Relaxed structures from a DFT study of Fe on Ga's site at the threading mixed (a+c) dislocation in GaN (P63mc)

They can include metastable forms and reference structures, such as a clean host or a free molecule. Learned potentials proposed many of the starting structures, and made any amorphous part.

The defect in the dipole's cell (FeGa335N336, net moment 5 μB), relaxed in r2SCAN:
672
Lattice="19.2073 -19.3712 2.4399 18.9034 19.3712 -3.2153 0 0 10.3674" pbc="T T T"
N 16.956 11.995 -1.862
N 21.71 9.215 -1.775
N 20.17 11.985 -1.755
N 23.337 11.995 -1.793
N 15.485 14.844 -1.801
N 18.73 14.769 -1.653
N 21.923 14.762 -1.634
Ga 28.041 7.449 -1.509
Ga 13.679 10.166 -1.55
Ga 26.45 10.163 -1.373
N 20.631 17.535 -1.428
N 17.455 17.571 -1.436
Ga 16.894 10.119 -1.272
Ga 15.342 12.948 -1.311
Ga 24.912 7.425 -1.202
Ga 23.299 10.159 -1.18
Ga 24.938 12.916 -1.186
Ga 26.618 4.718 -1.127
Ga 18.547 7.35 -1.139
Ga 21.757 7.388 -1.085
Ga 20.115 10.133 -1.147
Ga 18.575 12.899 -1.124
Ga 21.775 12.907 -1.088
Ga 17.157 15.698 -0.992
Ga 20.335 4.613 -0.911
Ga 23.51 4.647 -0.938
Ga 20.361 15.671 -0.935
Ga 28.591 2.091 -0.795
Ga 25.46 1.913 -0.695
Ga 19.085 18.451 -0.709
Ga 35.339 0.977 -0.625
Ga 32.205 1.266 -0.615
Ga 19.143 1.822 -0.622
Ga 22.303 1.865 -0.631
Ga 30.315 -0.505 -0.491
N 32.566 4.784 -0.376
Ga 24.221 -0.889 -0.324
Ga 27.359 -0.806 -0.339
N 7.08 4.642 -0.28
Ga 12.851 0.538 -0.126
Ga 34.169 3.787 -0.116
N 10.353 4.576 -0.112
N 8.862 7.398 -0.063
Ga 26.212 -3.631 0.015
Ga 9.882 0.84 0.031
Ga 6.732 0.911 0.039
N 31.36 -4.384 0.115
Ga 3.568 0.919 0.052
N 10.524 10.21 0.098
Ga 29.485 -3.538 0.203
N 12.119 7.326 0.221
Ga 16.793 -3.8 0.317
Ga 5.444 3.695 0.264
Ga 8.654 3.664 0.332
N 29.553 4.799 0.265
N 13.716 4.409 0.404
N 27.979 7.471 0.431
N 13.723 10.181 0.424
Ga 7.211 6.47 0.454
Ga 11.927 3.576 0.558
Ga 10.428 6.414 0.64
N 15.329 7.284 0.593
N 26.405 10.184 0.571
Ga 31.286 -6.288 0.721
N 12.202 -4.772 0.724
Ga 31.188 4.08 0.713
N 24.89 7.419 0.744
N 16.917 10.123 0.693
N 15.376 12.969 0.658
Ga 15.398 -6.588 0.832
N 26.593 4.691 0.814
N 18.565 7.331 0.824
N 20.114 10.135 0.81
N 23.277 10.168 0.771
N 18.573 12.917 0.836
N 24.894 12.946 0.763
N 10.642 -7.437 0.882
N 17.129 4.504 0.929
Ga 29.605 6.605 0.882
N 21.759 7.375 0.869
Ga 12.082 9.207 0.868
N 21.75 12.929 0.866
N 33.483 -1.655 1.007
N 20.363 4.581 1.049
N 23.523 4.622 1.014
Ga 13.673 6.289 1.019
N 17.134 15.725 0.969
N 20.325 15.704 1.022
Ga 28.017 9.275 1.058
Ga 13.696 12.055 1.077
N 7.549 -7.387 1.234
Ga 13.845 -4.064 1.185
N 28.647 2.01 1.155
Ga 15.276 9.174 1.191
N 19.042 18.493 1.245
Ga 12.275 -6.584 1.332
N 9.225 -4.666 1.265
Ga 33.131 -3.537 1.255
N 35.357 1.028 1.334
N 32.237 1.342 1.324
N 19.17 1.778 1.338
N 22.334 1.832 1.326
N 25.496 1.874 1.264
Ga 26.501 6.534 1.313
Ga 24.878 9.25 1.34
N 30.297 -0.527 1.434
N 16.013 1.634 1.354
Ga 28.193 3.837 1.405
Ga 16.952 6.4 1.406
Ga 18.51 9.199 1.406
Ga 16.934 11.981 1.355
Ga 23.339 11.993 1.44
Ga 15.453 14.799 1.413
Ga 10.691 -9.24 1.497
N 6.159 -4.607 1.494
Ga 20.189 6.45 1.55
Ga 23.37 6.48 1.519
Ga 21.716 9.226 1.455
Ga 20.157 11.977 1.471
N 11.202 -1.986 1.563
N 24.245 -0.926 1.631
N 27.375 -0.852 1.609
Ga 15.609 3.507 1.591
Ga 18.704 14.744 1.568
Ga 21.903 14.746 1.595
N 8.058 -1.85 1.683
N 14.765 -1.367 1.705
N 17.905 -1.06 1.724
N 21.084 -0.967 1.662
Ga 35.143 -0.856 1.75
Ga 18.812 3.651 1.746
Ga 25.137 3.733 1.681
Ga 9.163 -6.504 1.777
Ga 10.83 -3.824 1.848
N 4.896 -1.832 1.76
N 12.834 0.568 1.804
Ga 21.998 3.697 1.769
N 34.143 3.868 1.818
Ga 17.43 17.534 1.788
Ga 20.602 17.512 1.799
N 23.034 -3.713 1.942
Ga 32.114 -0.58 1.887
N 19.875 -3.752 2.02
N 26.242 -3.673 1.976
N 3.594 0.942 2.007
N 6.757 0.939 1.994
N 9.897 0.882 1.983
Ga 23.972 0.95 2.045
Ga 27.156 1.035 1.985
Ga 30.358 1.475 2.024
N 23.07 -14.724 2.124
Ga 7.766 -3.709 2.132
Ga 17.672 0.827 2.105
Ga 20.809 0.909 2.079
Ga 33.85 2.015 2.129
N 19.901 -14.72 2.193
N 21.624 -6.488 2.188
N 24.818 -6.459 2.168
N 29.513 -3.558 2.152
N 5.47 3.72 2.222
N 21.631 -11.98 2.271
N 24.828 -11.968 2.252
N 23.27 -9.225 2.26
N 26.488 -9.196 2.318
N 28.06 -6.399 2.316
N 16.771 -3.884 2.254
Ga 4.63 -3.692 2.254
Ga 29.051 -1.666 2.343
Ga 14.655 0.575 2.25
N 8.685 3.699 2.294
N 16.783 -14.655 2.386
N 18.475 -11.968 2.433
N 20.094 -9.247 2.359
N 18.474 -6.539 2.372
Ga 19.558 -1.886 2.439
Ga 22.719 -1.841 2.382
Ga 25.883 -1.79 2.373
Ga 12.88 -1.402 2.406
Ga 9.706 -1.004 2.385
N 7.233 6.489 2.414
Ga 19.609 -18.451 2.527
Ga 16.393 -2.037 2.533
Ga 3.347 -0.924 2.49
Ga 6.52 -0.931 2.451
N 11.96 3.596 2.516
N 31.065 3.76 2.528
N 16.937 -9.256 2.619
N 10.464 6.432 2.607
Ga 21.476 -15.684 2.725
N 31.345 -6.293 2.703
Ga 21.493 -4.623 2.688
Ga 24.671 -4.583 2.661
Ga 11.564 1.699 2.714
Ga 2.045 1.846 2.734
Ga 8.385 1.817 2.725
Ga 5.213 1.85 2.712
Ga 18.338 -15.675 2.839
N 15.335 -11.935 2.753
Ga 23.239 -7.371 2.842
N 15.34 -6.561 2.771
Ga 27.931 -4.494 2.776
N 29.544 6.54 2.82
N 12.117 9.2 2.84
Ga 20.063 -12.919 2.942
Ga 23.224 -12.907 2.853
Ga 21.698 -10.153 2.938
Ga 24.876 -10.124 2.91
Ga 26.445 -7.324 2.896
Ga 18.389 -4.684 2.858
Ga 7.1 4.614 2.942
Ga 32.672 4.685 2.872
Ga 28.085 -10.111 3.035
N 13.786 -9.24 3.011
Ga 20.09 -7.41 2.95
N 13.727 -3.781 3.002
N 13.734 6.299 2.997
N 27.968 9.244 3
Ga 18.553 -10.162 3.119
Ga 29.68 -7.27 3.136
Ga 10.359 4.532 3.101
N 13.716 12.069 3.052
Ga 16.939 -12.884 3.179
N 12.202 -11.894 3.2
Ga 16.968 -7.44 3.235
N 33.123 -3.532 3.211
Ga 8.85 7.381 3.154
N 15.307 9.173 3.163
N 12.213 -6.528 3.272
Ga 15.318 -4.722 3.328
N 28.095 3.744 3.344
N 26.446 6.489 3.257
N 24.85 9.233 3.287
Ga 10.488 10.197 3.311
N 16.954 11.996 3.321
Ga 15.413 -10.143 3.447
N 10.635 -9.207 3.439
Ga 31.379 -4.435 3.367
N 16.978 6.379 3.372
Ga 12.079 7.301 3.431
N 18.524 9.195 3.367
N 21.709 9.215 3.409
N 20.169 11.985 3.428
N 23.337 11.996 3.391
N 15.471 14.845 3.388
N 15.54 3.52 3.527
Ga 29.698 4.745 3.51
N 20.179 6.426 3.507
N 23.336 6.448 3.47
N 18.727 14.769 3.53
N 21.922 14.763 3.549
Ga 13.83 -12.802 3.596
N 25.069 3.679 3.628
Ga 13.758 4.42 3.642
Ga 13.677 10.167 3.636
Ga 13.839 -7.445 3.669
N 9.103 -6.463 3.721
N 35.106 -0.817 3.703
N 18.768 3.62 3.704
N 21.946 3.654 3.723
Ga 28.041 7.449 3.674
N 17.452 17.571 3.747
N 10.735 -3.74 3.783
N 32.085 -0.569 3.823
Ga 15.295 7.291 3.803
Ga 26.449 10.163 3.811
N 20.63 17.535 3.755
Ga 12.264 -10.107 3.868
N 27.087 0.975 3.945
Ga 16.893 10.119 3.911
Ga 15.339 12.948 3.874
Ga 12.349 -4.728 3.97
N 20.753 0.859 4.032
N 23.907 0.895 4
N 30.291 1.357 3.963
Ga 18.547 7.351 4.045
Ga 24.912 7.425 3.982
Ga 20.114 10.133 4.037
Ga 23.299 10.159 4.004
Ga 24.938 12.916 3.998
Ga 10.707 -7.416 4.126
N 7.7 -3.66 4.079
N 17.622 0.787 4.055
N 33.841 2.093 4.078
Ga 17.084 4.555 4.142
Ga 26.618 4.717 4.056
Ga 21.757 7.388 4.099
Ga 18.574 12.899 4.06
Ga 21.774 12.907 4.096
N 4.579 -3.653 4.205
Ga 33.463 -1.731 4.231
N 14.618 0.548 4.184
Ga 23.51 4.647 4.246
Ga 17.153 15.699 4.191
Ga 20.36 15.672 4.249
N 22.666 -1.892 4.336
N 25.832 -1.847 4.328
N 28.975 -1.759 4.298
N 12.825 -1.327 4.342
N 9.646 -0.952 4.344
Ga 20.335 4.613 4.272
N 19.506 -1.94 4.394
N 3.297 -0.883 4.444
N 6.463 -0.885 4.407
Ga 28.591 2.09 4.389
N 19.631 -18.421 4.483
Ga 7.575 -7.386 4.474
Ga 9.254 -4.691 4.509
N 16.39 -2.115 4.484
Ga 25.46 1.912 4.489
Ga 19.084 18.451 4.474
N 21.442 -4.664 4.64
N 24.639 -4.62 4.621
Ga 35.336 0.975 4.558
Ga 32.203 1.264 4.569
Ga 15.988 1.711 4.576
Ga 19.142 1.822 4.562
Ga 22.302 1.865 4.552
N 21.494 -15.661 4.679
Ga 6.152 -4.623 4.73
N 27.914 -4.546 4.746
Ga 30.311 -0.51 4.692
N 11.501 1.782 4.673
N 1.997 1.888 4.688
N 5.168 1.89 4.667
N 8.345 1.865 4.682
N 18.343 -15.643 4.789
N 23.233 -12.891 4.807
N 23.219 -7.387 4.797
N 18.313 -4.741 4.803
Ga 11.15 -2.073 4.796
Ga 27.36 -0.808 4.841
N 32.566 4.784 4.808
N 20.056 -12.902 4.892
N 21.683 -10.151 4.889
N 24.881 -10.122 4.868
N 20.045 -7.43 4.898
N 26.448 -7.342 4.86
Ga 8.026 -1.884 4.909
Ga 14.736 -1.285 4.942
Ga 17.885 -0.998 4.945
Ga 21.059 -0.928 4.889
Ga 24.22 -0.89 4.86
N 7.079 4.641 4.904
N 28.109 -10.112 5.001
Ga 4.867 -1.854 4.988
N 16.91 -12.861 5.12
N 18.518 -10.162 5.063
N 29.715 -7.287 5.111
Ga 12.85 0.538 5.058
Ga 34.169 3.786 5.068
N 10.353 4.576 5.072
N 8.861 7.397 5.121
Ga 18.094 -17.506 5.245
N 16.901 -7.471 5.177
Ga 23.009 -3.679 5.169
Ga 26.21 -3.633 5.197
Ga 9.882 0.84 5.215
Ga 3.568 0.918 5.236
Ga 6.732 0.911 5.223
N 15.202 -4.813 5.266
N 31.3 -4.393 5.309
Ga 19.862 -3.712 5.252
N 10.521 10.206 5.283
Ga 19.953 -14.756 5.427
Ga 23.106 -14.752 5.353
N 15.358 -10.16 5.389
Ga 21.624 -6.462 5.42
Ga 24.801 -6.431 5.394
Ga 29.471 -3.543 5.413
Ga 5.444 3.695 5.447
N 29.552 4.8 5.449
N 12.119 7.325 5.405
N 13.763 -12.843 5.536
Ga 21.661 -11.991 5.503
Ga 24.839 -11.977 5.478
Ga 23.276 -9.215 5.49
Ga 26.474 -9.19 5.54
Ga 28.023 -6.375 5.534
Ga 16.793 -3.8 5.501
Ga 8.654 3.664 5.515
Ga 16.858 -14.707 5.627
Ga 20.12 -9.239 5.596
N 13.765 -7.479 5.61
Ga 18.496 -6.511 5.613
N 13.716 4.409 5.588
Ga 7.21 6.469 5.638
N 27.979 7.471 5.614
N 13.725 10.179 5.608
Ga 18.527 -11.987 5.672
Ga 11.927 3.576 5.742
N 12.202 -10.136 5.808
Ga 10.428 6.414 5.824
N 15.329 7.283 5.776
N 26.405 10.184 5.755
N 15.377 12.971 5.841
Ga 16.985 -9.267 5.861
Ga 31.271 -6.289 5.922
N 12.202 -4.772 5.908
Ga 31.188 4.081 5.896
N 24.89 7.419 5.928
N 16.917 10.124 5.877
N 24.894 12.946 5.947
Ga 15.401 -11.972 5.994
Ga 15.398 -6.588 6.016
N 26.592 4.691 5.998
N 18.565 7.331 6.008
N 20.115 10.135 5.994
N 23.277 10.168 5.954
N 18.573 12.917 6.019
N 21.75 12.928 6.049
N 10.642 -7.437 6.065
N 17.129 4.504 6.113
Ga 29.605 6.606 6.066
N 21.759 7.375 6.053
Ga 12.082 9.208 6.051
N 33.476 -1.667 6.198
N 20.363 4.581 6.232
N 23.522 4.623 6.197
Ga 13.673 6.289 6.202
Ga 28.017 9.275 6.242
N 17.141 15.728 6.152
N 20.327 15.704 6.205
Ga 13.843 -9.27 6.254
N 28.645 2.011 6.339
Ga 13.693 12.06 6.258
Ga 12.271 -11.933 6.443
N 7.549 -7.387 6.417
N 9.224 -4.666 6.449
Ga 13.845 -4.064 6.368
N 25.494 1.876 6.447
Ga 15.277 9.174 6.375
N 19.045 18.493 6.428
Ga 12.275 -6.584 6.516
Ga 33.108 -3.547 6.45
N 35.356 1.027 6.517
N 32.236 1.34 6.508
N 16.013 1.634 6.538
N 19.17 1.779 6.521
N 22.334 1.833 6.51
Ga 26.501 6.534 6.496
Ga 24.878 9.251 6.524
Ga 16.934 11.982 6.538
N 30.291 -0.525 6.617
Ga 28.193 3.839 6.589
Ga 16.952 6.4 6.589
Ga 18.51 9.2 6.589
Ga 21.716 9.226 6.639
Ga 23.339 11.993 6.624
Ga 15.461 14.801 6.596
Ga 10.691 -9.24 6.681
N 6.159 -4.607 6.678
N 11.202 -1.986 6.746
Ga 20.189 6.45 6.733
Ga 23.37 6.48 6.703
Ga 20.158 11.977 6.654
N 21.083 -0.967 6.846
N 24.242 -0.925 6.814
N 27.368 -0.846 6.79
Ga 15.609 3.507 6.774
Ga 18.707 14.744 6.752
Ga 21.904 14.746 6.778
N 4.895 -1.832 6.943
N 8.057 -1.85 6.866
N 14.764 -1.367 6.889
N 17.905 -1.06 6.907
Ga 35.14 -0.858 6.932
Ga 18.812 3.651 6.93
Ga 25.136 3.734 6.865
Ga 9.163 -6.504 6.961
Ga 10.829 -3.824 7.031
N 12.833 0.568 6.988
Ga 21.998 3.698 6.953
N 34.142 3.867 7.002
Ga 17.433 17.535 6.972
Ga 20.604 17.512 6.982
N 23.03 -3.713 7.126
Ga 32.108 -0.581 7.07
N 18.045 -17.457 7.199
N 19.874 -3.752 7.204
N 26.231 -3.673 7.158
N 3.594 0.942 7.191
N 6.757 0.939 7.178
N 9.897 0.882 7.166
Ga 23.97 0.95 7.228
Ga 27.153 1.038 7.168
Ga 30.356 1.475 7.207
N 23.07 -14.725 7.308
Ga 7.765 -3.709 7.316
N 29.477 -3.538 7.348
Ga 17.672 0.827 7.289
Ga 20.808 0.909 7.262
Ga 33.849 2.014 7.313
N 19.9 -14.721 7.376
N 24.828 -11.968 7.436
N 23.27 -9.225 7.444
N 21.624 -6.488 7.372
N 24.817 -6.46 7.352
N 16.771 -3.884 7.438
Ga 4.629 -3.692 7.437
Ga 14.655 0.575 7.434
N 5.47 3.72 7.405
N 21.63 -11.98 7.454
N 20.094 -9.247 7.543
N 26.488 -9.196 7.502
N 28.059 -6.396 7.5
Ga 29.036 -1.657 7.527
N 8.685 3.699 7.478
N 16.783 -14.655 7.57
N 18.475 -11.968 7.617
N 18.474 -6.539 7.556
Ga 19.557 -1.886 7.623
Ga 22.717 -1.841 7.565
Ga 25.88 -1.79 7.555
Ga 12.879 -1.402 7.589
Ga 9.706 -1.004 7.568
Ga 6.52 -0.931 7.634
N 7.233 6.489 7.598
Ga 19.607 -18.452 7.711
Ga 16.393 -2.037 7.717
Ga 3.347 -0.924 7.673
N 11.96 3.596 7.7
N 31.065 3.761 7.711
N 16.937 -9.256 7.803
Ga 24.666 -4.583 7.845
N 10.464 6.432 7.791
Ga 21.476 -15.684 7.909
N 15.335 -11.935 7.937
N 31.346 -6.296 7.903
Ga 21.491 -4.623 7.872
Ga 11.564 1.699 7.898
Ga 2.045 1.846 7.918
Ga 8.385 1.818 7.909
Ga 5.212 1.85 7.895
Ga 18.337 -15.676 8.023
Ga 23.223 -12.907 8.037
Ga 23.239 -7.371 8.026
N 15.34 -6.561 7.955
Ga 18.389 -4.684 8.041
Ga 27.918 -4.489 7.962
N 29.544 6.54 8.004
N 12.118 9.2 8.024
Ga 20.063 -12.919 8.126
Ga 21.698 -10.153 8.122
Ga 24.875 -10.124 8.094
Ga 20.089 -7.41 8.134
Ga 26.445 -7.324 8.079
Ga 7.1 4.615 8.126
Ga 32.672 4.685 8.055
Ga 28.084 -10.112 8.22
N 13.786 -9.24 8.195
N 13.727 -3.781 8.186
N 13.734 6.299 8.181
N 27.968 9.244 8.183
N 13.724 12.066 8.233
Ga 18.553 -10.163 8.302
Ga 29.682 -7.271 8.321
Ga 10.359 4.533 8.285
Ga 8.851 7.382 8.338
N 15.308 9.172 8.347
Ga 16.939 -12.885 8.363
N 12.202 -11.894 8.384
Ga 16.968 -7.44 8.418
N 33.122 -3.53 8.423
N 26.446 6.489 8.44
N 12.213 -6.528 8.456
Ga 15.317 -4.722 8.512
Fe 31.325 -4.377 8.518
N 28.095 3.744 8.528
N 24.85 9.233 8.47
Ga 10.491 10.198 8.494
Ga 15.413 -10.143 8.631
N 10.635 -9.207 8.622
N 16.978 6.379 8.555
Ga 12.079 7.301 8.614
N 18.524 9.195 8.551
N 15.54 3.52 8.71
Ga 29.698 4.745 8.694
N 20.179 6.426 8.69
N 23.336 6.448 8.654
Ga 13.83 -12.801 8.78
N 25.069 3.68 8.812
Ga 13.758 4.419 8.826
Ga 13.839 -7.445 8.853
N 9.103 -6.463 8.905
N 35.113 -0.811 8.884
N 18.768 3.62 8.888
N 21.947 3.654 8.907
N 10.735 -3.74 8.967
N 32.086 -0.567 9.005
Ga 15.295 7.291 8.987
Ga 12.264 -10.107 9.052
N 27.087 0.977 9.129
N 30.292 1.36 9.147
Ga 12.349 -4.728 9.153
N 17.623 0.787 9.239
N 20.754 0.859 9.216
N 23.907 0.896 9.184
Ga 10.707 -7.416 9.31
N 7.7 -3.66 9.262
N 33.843 2.094 9.262
Ga 17.084 4.555 9.326
N 4.58 -3.653 9.389
Ga 33.472 -1.72 9.415
N 14.618 0.548 9.367
N 22.667 -1.892 9.52
N 25.834 -1.846 9.511
N 28.975 -1.749 9.486
N 12.825 -1.327 9.525
N 9.647 -0.952 9.528
N 19.506 -1.94 9.578
N 3.298 -0.883 9.628
N 6.463 -0.884 9.59
N 19.63 -18.421 9.667
Ga 7.575 -7.386 9.658
Ga 9.254 -4.691 9.692
N 16.39 -2.115 9.668
N 21.443 -4.664 9.824
N 24.642 -4.619 9.805
Ga 15.989 1.711 9.76
N 21.494 -15.661 9.862
Ga 6.152 -4.623 9.914
N 27.917 -4.544 9.935
N 11.501 1.782 9.856
N 1.998 1.888 9.872
N 5.169 1.891 9.85
N 8.346 1.866 9.865
N 18.343 -15.643 9.972
N 23.233 -12.891 9.991
N 23.22 -7.387 9.981
N 26.45 -7.341 10.043
N 18.313 -4.741 9.986
Ga 11.15 -2.072 9.979
N 20.056 -12.902 10.075
N 21.684 -10.151 10.073
N 24.882 -10.121 10.052
N 20.046 -7.43 10.081
Ga 8.026 -1.884 10.093
Ga 14.736 -1.285 10.126
Ga 17.885 -0.998 10.129
Ga 21.06 -0.928 10.073
N 18.518 -10.162 10.247
N 28.11 -10.11 10.186
Ga 4.867 -1.854 10.171
N 16.91 -12.861 10.304
N 29.72 -7.283 10.296
Ga 18.093 -17.507 10.429
N 16.901 -7.471 10.361
N 15.202 -4.813 10.45
Ga 19.862 -3.712 10.436
Ga 23.01 -3.678 10.353
Ga 23.106 -14.752 10.537
Ga 19.953 -14.756 10.611
N 15.358 -10.16 10.572
Ga 21.624 -6.462 10.604
Ga 24.802 -6.431 10.577
N 13.763 -12.843 10.719
Ga 21.661 -11.991 10.687
Ga 24.839 -11.977 10.661
Ga 23.276 -9.215 10.673
Ga 26.475 -9.189 10.724
Ga 28.025 -6.374 10.718
Ga 16.858 -14.707 10.81
Ga 20.12 -9.239 10.78
N 13.765 -7.479 10.793
Ga 18.496 -6.511 10.797
Ga 18.527 -11.987 10.856
N 12.202 -10.136 10.992
Ga 16.985 -9.267 11.044
Ga 15.401 -11.972 11.178
Ga 13.843 -9.27 11.438
Ga 12.271 -11.933 11.627
N 18.047 -17.456 12.382
